Relaxed structures from a DFT study of an N vacancy near the interface of Al2O3 on GaN(0001)

They can include metastable forms and reference structures, such as a clean host or a free molecule. Learned potentials proposed many of the starting structures, and made any amorphous part.

A periodic cell (Al104Ga150H8N149O158, net moment 1 μB), relaxed in HSE06:
569
Lattice="11.037 11.47 0 -11.92 11.47 0 -0.3313 -0.3754 23.6772" pbc="T T T"
N -3.625 5.498 0.044
N 0.781 10.097 0.047
N 0.358 21.571 0.042
N 2.506 4.008 0.067
N -0.539 4.786 0.129
N 8.288 13.916 0.12
N -3.234 14.049 0.139
N 2.089 15.473 0.079
N -0.937 16.263 0.137
N 0.323 1.685 0.199
N 4.696 6.272 0.191
N 6.971 8.44 0.185
N -4.527 8.568 0.155
N -7.575 9.375 0.186
N 3.899 9.359 0.192
N 6.094 11.6 0.243
N -5.384 11.667 0.236
N -0.127 13.177 0.209
N 4.306 17.736 0.169
N 1.654 7.071 0.266
N -1.456 7.85 0.3
N -2.348 10.937 0.291
N 9.147 10.869 0.292
N 1.252 18.541 0.263
N -1.851 19.309 0.311
Ga -8.931 10.642 0.745
Ga 2.54 10.627 0.747
Ga 4.716 12.933 0.674
Ga -6.761 12.981 0.666
Ga -9.773 13.671 0.698
Ga 1.707 13.668 0.707
Ga 6.907 15.206 0.676
Ga -4.635 15.43 0.74
Ga 3.873 15.934 0.749
Ga -1.015 3.008 0.776
Ga 4.289 4.473 0.752
Ga 1.212 5.246 0.801
Ga -1.912 6.013 0.805
Ga -4.926 6.759 0.772
Ga 3.455 7.578 0.832
Ga 0.321 8.368 0.842
Ga 5.676 9.766 0.836
Ga -5.813 9.85 0.828
Ga -0.527 11.354 0.803
Ga -1.464 14.515 0.794
Ga 0.8 16.72 0.814
Ga -2.366 17.467 0.847
Ga -5.349 18.036 0.845
Ga 3.047 19.051 0.823
Ga -0.085 19.838 0.847
Ga -0.962 22.803 0.806
Ga 8.681 9.05 0.903
Ga -2.81 9.116 0.888
Ga 7.85 12.183 0.855
Ga -3.64 12.277 0.858
N 2.107 2.209 2.671
N -0.983 2.977 2.725
N 4.297 4.494 2.719
N 1.22 5.268 2.744
N -4.949 6.796 2.732
N -8.935 10.635 2.709
N 2.536 10.624 2.712
N -0.53 11.383 2.745
N 10.951 11.379 2.745
N -6.735 12.932 2.661
N 4.742 12.911 2.664
N 1.67 13.676 2.678
N -1.417 14.456 2.742
N -4.521 15.219 2.733
N 6.951 15.203 2.675
N 3.868 15.963 2.712
N -1.873 6.024 2.754
N 6.528 6.79 2.799
N 3.426 7.566 2.769
N 0.343 8.338 2.776
N -2.763 9.107 2.81
N 8.724 9.091 2.823
N 5.647 9.847 2.769
N -5.831 9.871 2.764
N -3.635 12.186 2.783
N 7.843 12.162 2.78
N 0.798 16.739 2.754
N -2.281 17.502 2.818
N 3.001 19.042 2.76
N -0.077 19.813 2.78
Ga -8.486 12.42 3.34
Ga 2.988 12.408 3.344
Ga -6.283 14.701 3.347
Ga 5.197 14.685 3.331
Ga 0.35 1.703 3.358
Ga 2.541 3.982 3.363
Ga -0.544 4.756 3.386
Ga -3.643 5.504 3.36
Ga 4.753 6.276 3.375
Ga 1.662 7.049 3.398
Ga -1.431 7.813 3.392
Ga -4.528 8.579 3.406
Ga 6.958 8.57 3.424
Ga -7.608 9.368 3.373
Ga 3.865 9.358 3.378
Ga 0.789 10.119 3.405
Ga -2.307 10.9 3.4
Ga 9.177 10.885 3.402
Ga -5.414 11.673 3.368
Ga 6.063 11.651 3.366
Ga -0.09 13.175 3.365
Ga -3.193 13.972 3.391
Ga 8.279 13.956 3.369
Ga 2.113 15.449 3.366
Ga -0.963 16.228 3.413
Ga -4.063 16.985 3.407
Ga 4.322 17.747 3.358
Ga 1.237 18.521 3.401
Ga -1.848 19.287 3.415
Ga 0.359 21.594 3.406
N 0.345 1.697 5.316
N 2.535 3.987 5.323
N -0.541 4.753 5.34
N -3.634 5.519 5.312
N 4.752 6.293 5.329
N 1.657 7.045 5.346
N -1.423 7.812 5.342
N -4.516 8.592 5.349
N -7.611 9.361 5.325
N 3.863 9.359 5.329
N 0.78 10.108 5.349
N -2.298 10.887 5.349
N 9.184 10.885 5.349
N -5.404 11.658 5.319
N 6.074 11.653 5.316
N -8.496 12.412 5.302
N 2.981 12.407 5.303
N -0.094 13.164 5.324
N -3.178 13.944 5.348
N 8.295 13.943 5.325
N -6.281 14.7 5.308
N 5.201 14.694 5.293
N 2.102 15.453 5.325
N 4.318 17.761 5.313
N 1.226 18.515 5.349
N 0.346 21.582 5.348
N 6.968 8.594 5.366
N -0.968 16.219 5.365
N -4.066 16.993 5.353
N -1.852 19.289 5.363
Ga 4.309 4.503 5.934
Ga 4.743 12.918 5.948
Ga 3.876 15.97 5.927
Ga -0.089 -0.081 5.989
Ga 2.101 2.204 5.971
Ga -0.974 2.967 5.974
Ga 1.219 5.263 5.988
Ga -1.872 6.027 5.965
Ga -4.949 6.798 5.952
Ga 6.526 6.801 5.96
Ga -8.043 7.57 5.953
Ga 3.425 7.57 5.957
Ga 0.338 8.324 5.989
Ga -2.737 9.097 5.976
Ga 8.746 9.098 5.985
Ga -5.845 9.876 5.961
Ga 5.632 9.873 5.963
Ga -8.932 10.634 5.973
Ga 2.541 10.631 5.976
Ga -0.533 11.389 5.996
Ga -3.635 12.155 5.97
Ga 7.845 12.154 5.959
Ga -6.735 12.922 5.951
Ga 1.663 13.671 5.976
Ga -1.407 14.433 5.991
Ga -4.515 15.211 5.965
Ga 6.962 15.21 5.951
Ga 0.791 16.732 5.997
Ga -2.3 17.5 5.979
Ga -0.091 19.797 5.994
N 2.094 2.202 7.933
N -0.964 2.957 7.934
N -4.068 3.742 7.901
N 4.31 4.514 7.877
N -1.875 6.022 7.916
N -4.939 6.815 7.897
N 6.537 6.819 7.904
N -8.049 7.573 7.902
N 3.421 7.578 7.906
N 0.343 8.314 7.943
N -2.718 9.093 7.927
N 8.764 9.095 7.933
N -5.848 9.886 7.91
N 5.629 9.885 7.908
N -8.946 10.628 7.921
N 2.528 10.631 7.925
N -11.996 11.376 7.944
N -3.633 12.138 7.925
N 7.852 12.144 7.911
N -6.747 12.922 7.898
N 4.731 12.922 7.895
N 1.654 13.669 7.938
N -4.511 15.211 7.915
N 3.872 15.98 7.872
N -2.31 17.494 7.929
N -0.091 19.785 7.946
N 1.212 5.263 7.959
N -0.52 11.375 7.953
N -1.399 14.421 7.951
N 0.779 16.731 7.967
Ga -2.744 2.457 8.537
Ga 2.567 3.983 8.537
Ga -6.71 6.298 8.489
Ga 4.765 6.305 8.49
Ga -4.504 8.618 8.517
Ga 6.975 8.621 8.517
Ga -7.616 9.363 8.538
Ga 3.861 9.369 8.538
Ga 6.072 11.675 8.548
Ga -3.184 13.923 8.539
Ga -6.292 14.705 8.506
Ga 5.192 14.703 8.505
Ga 2.131 15.445 8.542
Ga 0.341 1.672 8.615
Ga -0.578 4.75 8.576
Ga -3.637 5.528 8.558
Ga 1.673 7.057 8.575
Ga -1.418 7.789 8.583
Ga -10.69 10.087 8.609
Ga 0.787 10.084 8.615
Ga -2.288 10.879 8.583
Ga 9.193 10.885 8.575
Ga -5.415 11.675 8.565
Ga -8.499 12.4 8.573
Ga 2.98 12.401 8.584
Ga -0.091 13.136 8.634
Ga -1.014 16.219 8.58
Ga -4.079 17.004 8.557
Ga 1.238 18.528 8.574
Ga -1.853 19.263 8.585
N -6.696 6.313 10.414
N 4.78 6.327 10.413
N -4.495 8.668 10.45
N 6.989 8.675 10.448
N -6.298 14.723 10.435
N 5.189 14.721 10.433
N -2.738 2.463 10.474
N 2.599 3.98 10.497
N -3.665 5.531 10.521
N -1.413 7.752 10.536
N -7.628 9.37 10.478
N 3.853 9.385 10.477
N -2.266 10.885 10.532
N 9.219 10.893 10.521
N -5.447 11.724 10.521
N 6.055 11.723 10.491
N -8.528 12.39 10.526
N 2.958 12.397 10.541
N -3.18 13.927 10.473
N 2.159 15.442 10.502
N -4.111 17.009 10.52
N -1.85 19.229 10.538
N 0.334 1.638 10.605
N -0.604 4.747 10.552
N 1.698 7.028 10.561
N -10.679 10.021 10.573
N 0.801 10.016 10.58
N -0.094 13.1 10.633
N -1.044 16.216 10.555
N 1.258 18.5 10.556
Ga 1.221 5.216 11.002
Ga -4.532 15.191 11.032
Ga 0.785 16.687 10.992
Ga -1.005 2.933 11.14
Ga -4.089 3.718 11.056
Ga 4.374 4.565 11.065
Ga -4.966 6.868 11.065
Ga 6.509 6.88 11.071
Ga -7.987 7.581 11.083
Ga 3.49 7.599 11.076
Ga -2.709 9.106 11.094
Ga 8.775 9.118 11.084
Ga -5.854 9.92 11.067
Ga 5.632 9.934 11.056
Ga -1.444 14.398 11.134
Ga 3.933 16.021 11.069
Ga 2.112 2.211 11.159
Ga 0.335 8.233 11.249
Ga -8.943 10.608 11.198
Ga 2.536 10.614 11.212
Ga -3.644 12.147 11.168
Ga 7.843 12.149 11.166
Ga -6.799 12.999 11.173
Ga 4.714 12.982 11.156
Ga 1.682 13.683 11.208
Ga -0.101 19.709 11.244
Ga -1.945 6.021 11.273
Ga -11.988 11.277 11.288
Ga -0.511 11.263 11.304
Ga -2.387 17.496 11.261
H -3.601 12.119 12.708
H 7.891 12.121 12.707
O 1.097 5.009 12.835
O -4.892 7.369 12.833
O 6.585 7.419 12.832
O -4.616 14.819 12.848
O 0.676 16.505 12.823
O -7.593 7.482 12.884
O 3.9 7.551 12.876
O -2.408 8.946 12.921
O -6.16 9.971 12.882
O 5.333 10.047 12.869
O 4.396 13.331 12.949
O -7.222 13.468 12.945
O 6.873 14.828 12.879
O 4.309 16.206 12.924
O -7.13 16.281 12.91
O -2.833 20.457 12.916
O 1.825 2.413 12.992
O -1.073 3.001 13.084
O -2.435 6.127 13.14
O -0.249 10.68 13.1
O -8.92 10.822 13.081
O 2.548 10.835 13.098
O 1.406 13.941 13.052
O -1.522 14.469 13.068
O -2.889 17.629 13.12
O -0.682 22.2 13.09
O 0.219 7.829 13.15
O -0.202 19.332 13.155
Al -3.771 19.168 13.648
Al -3.338 7.658 13.666
Al 5.156 14.736 13.748
Al -6.314 14.795 13.727
Al 0.545 3.552 13.774
Al -6.183 8.358 13.804
Al 5.302 8.442 13.799
Al 0.067 15.069 13.772
Al -2.747 2.907 13.885
Al 4.063 6.116 13.89
Al 0.848 6.366 13.928
Al 4.168 10.97 13.932
Al -3.202 14.355 13.861
Al 3.59 17.517 13.914
Al 0.412 17.854 13.919
Al -7.331 10.852 13.955
Al -0.913 9.174 14.072
Al -1.339 20.693 14.059
Al 1.13 11.075 14.321
Al -10.344 11.15 14.298
Al -8.993 13.824 14.4
Al 2.368 13.854 14.558
O 2.456 6.202 14.722
O -3.246 12.792 14.744
O -4.522 8.609 14.848
O 6.985 8.649 14.842
O 8.221 12.813 14.767
O -0.723 16.699 14.787
O 1.991 17.663 14.761
O -0.263 5.255 14.857
Al -2.12 5.74 14.921
Al -2.572 17.219 14.886
O -7.233 9.389 14.983
O 4.274 9.476 14.965
O -6.378 11.927 14.977
O 5.11 11.959 15.045
O -7.782 15.045 14.962
O 3.667 15.027 15.009
O -6.39 6.837 15.055
O 5.083 6.907 15.064
O -1.859 7.625 15.11
O -2.956 15.504 15.126
O -2.258 19.114 15.082
O 0.443 0.788 15.202
O -2.515 4.034 15.174
O 0.69 9.553 15.236
O -2.044 10.232 15.203
O 9.467 10.279 15.222
O -8.844 12.192 15.181
O -0.002 12.215 15.182
O 2.623 12.202 15.226
O -5.245 14.422 15.179
O 6.206 14.452 15.239
O 0.281 21.108 15.222
O 1.436 3.118 15.297
Al -1.761 11.948 15.354
Al 9.729 12.01 15.382
O 0.878 14.607 15.366
Al -4.889 12.626 15.563
Al 6.597 12.656 15.613
O -3.94 5.954 15.692
O -4.393 17.425 15.65
Al -3.526 9.635 15.924
Al 7.989 9.656 15.927
Al -4.989 7.319 16.127
Al 6.52 7.35 16.11
Al -4.463 15.684 16.224
Al -4.018 4.232 16.287
Al 2.482 6.535 16.456
O -4.228 11.089 16.538
Al -7.412 12.306 16.477
Al 4.075 12.316 16.52
Al 1.979 17.947 16.512
Al 0.676 2.048 16.619
O 7.27 11.093 16.563
Al 0.178 13.405 16.64
Al -0.577 16.483 16.58
Al -0.102 5.184 16.654
Al -7.421 9.144 16.672
Al 4.112 9.196 16.651
Al -7.646 15.414 16.674
Al 3.91 15.415 16.735
O -1.121 1.563 16.809
O 0.769 6.701 16.797
O -8.915 8.21 16.85
O 2.665 8.231 16.832
O -1.586 12.872 16.834
Al 0.945 8.912 16.873
O -2.166 17.287 16.879
O 0.314 17.901 16.907
Al 0.546 20.607 16.88
O -1.718 5.847 16.977
Al -1.909 7.623 17.038
Al -2.276 19.082 16.987
O -3.546 8.29 17.089
O -3.92 19.754 17.059
O -5.772 12.901 17.174
O 5.729 12.909 17.235
O -8.111 13.825 17.281
O 3.377 13.827 17.304
O -6.045 15.965 17.26
O 3.181 5.209 17.378
O -6.173 8.034 17.354
O 5.369 8.093 17.355
O -7.506 10.75 17.447
O 5.481 15.982 17.382
O 2.799 16.674 17.416
O -1.134 20.373 17.419
O 0.153 3.671 17.488
O -0.762 8.904 17.451
O 4.006 10.765 17.489
O -0.487 14.99 17.499
O -3.407 15.273 17.701
O -2.966 3.836 17.77
Al -1.97 2.446 18.033
Al -2.345 13.918 17.997
Al -4.776 11.835 18.056
Al 6.701 11.798 18.087
O 1.067 12.844 18.121
O -10.412 12.908 18.143
O 1.517 9.79 18.46
O -9.929 9.876 18.47
Al -2.818 16.826 18.558
Al -2.421 5.364 18.71
O -3.429 12.658 18.734
O 8.06 12.622 18.751
O -2.226 18.657 18.934
O -1.817 7.21 19.023
Al -8.633 13.794 18.97
Al 2.841 13.779 18.987
Al -6.088 16.106 19.035
Al -6.421 7.678 19.075
Al 5.076 7.693 19.059
Al -1.214 9.332 19.127
Al -1.632 20.8 19.089
O -5.581 10.805 19.238
Al 1.088 11.409 19.186
Al -10.386 11.47 19.207
Al 5.44 16.105 19.21
O 4.646 6.013 19.348
O 5.924 10.757 19.278
O -0.645 11.039 19.328
O 1.671 15.143 19.348
O -1.075 22.517 19.285
Al 0.321 3.493 19.358
O 2.153 3.692 19.382
O -0.776 4.969 19.45
Al 2.923 5.334 19.379
O -6.839 6.012 19.431
O -7.749 8.817 19.414
O 3.743 8.807 19.446
O -2.807 10.138 19.39
O 8.694 10.099 19.39
Al 4.098 10.643 19.382
Al -7.398 10.655 19.351
Al -0.153 14.943 19.387
O -1.231 16.428 19.405
Al 2.478 16.784 19.376
O -0.926 2.228 19.472
O 1.643 6.639 19.451
O -1.383 13.679 19.505
O -4.428 16.708 19.488
O 1.226 18.113 19.458
O -8.529 12.076 19.591
O 2.943 12.052 19.602
Al 1.484 19.92 19.643
O -3.951 5.196 19.715
Al 1.925 8.443 19.663
Al -2.081 11.99 19.697
Al 9.426 11.985 19.697
O 4.348 14.744 19.683
O -7.106 14.781 19.664
Al -0.235 6.675 19.846
Al -0.652 18.131 19.782
O -5.002 8.115 19.947
Al 7.128 9.644 19.895
Al -4.383 9.704 19.879
O 6.507 8.051 19.962
O 0.082 8.5 20.106
O -0.347 19.969 20.051
O -10.35 11.195 21.131
O 1.135 11.167 21.133
O 0.533 3.645 21.301
O 3.094 5.136 21.296
O -7.517 10.622 21.316
O 3.97 10.616 21.335
O -5.192 13.603 21.303
O 6.281 13.559 21.345
O 0.068 15.118 21.308
Al -4.301 16.629 21.252
O 2.595 16.599 21.302
O -2.637 12.138 21.432
O 8.871 12.088 21.419
O 2.023 8.639 21.479
O -9.458 8.656 21.462
O 2.938 13.748 21.541
O -8.516 13.761 21.527
O 5.354 16.239 21.537
O -1.151 17.788 21.527
O -2.527 3.849 21.592
O -0.732 6.317 21.574
O -4.259 9.772 21.647
Al -6.679 14.443 21.561
Al 4.786 14.409 21.562
O -3.014 15.41 21.581
O -6.028 16.303 21.586
Al -3.887 5.13 21.66
O -3.483 6.926 21.734
O -6.668 7.644 21.744
O 7.259 9.693 21.666
Al -8.761 11.934 21.677
Al 2.706 11.917 21.678
Al 2.237 3.653 21.848
O 4.824 7.637 21.751
O -1.477 9.279 21.764
Al 0.46 9.591 21.779
O -3.906 18.295 21.761
O -1.887 20.708 21.757
Al 0.029 21.068 21.777
Al -0.883 4.515 21.924
Al 6.623 8.015 21.935
Al -4.866 8.079 21.897
Al -3.615 13.649 21.936
Al 7.888 13.6 21.916
Al 1.775 15.113 21.866
Al 4.496 5.901 22.035
Al -7.832 9.008 22.009
Al 3.651 8.996 22.015
Al -1.325 16.016 21.953
Al 4.026 17.363 21.983
Al -2.739 10.502 22.15
Al -1.879 7.539 22.154
Al 8.77 10.454 22.152
Al -2.288 18.969 22.175
H -0.03 1.289 22.858
H 1.33 6.729 22.925
H 5.793 11.198 22.901
H -5.676 11.252 22.895
H -0.486 12.786 22.867
H 0.915 18.19 22.923
N -8.832 11.994 23.648
N -6.682 14.356 23.625
N 2.64 11.98 23.654
N 4.815 14.321 23.652
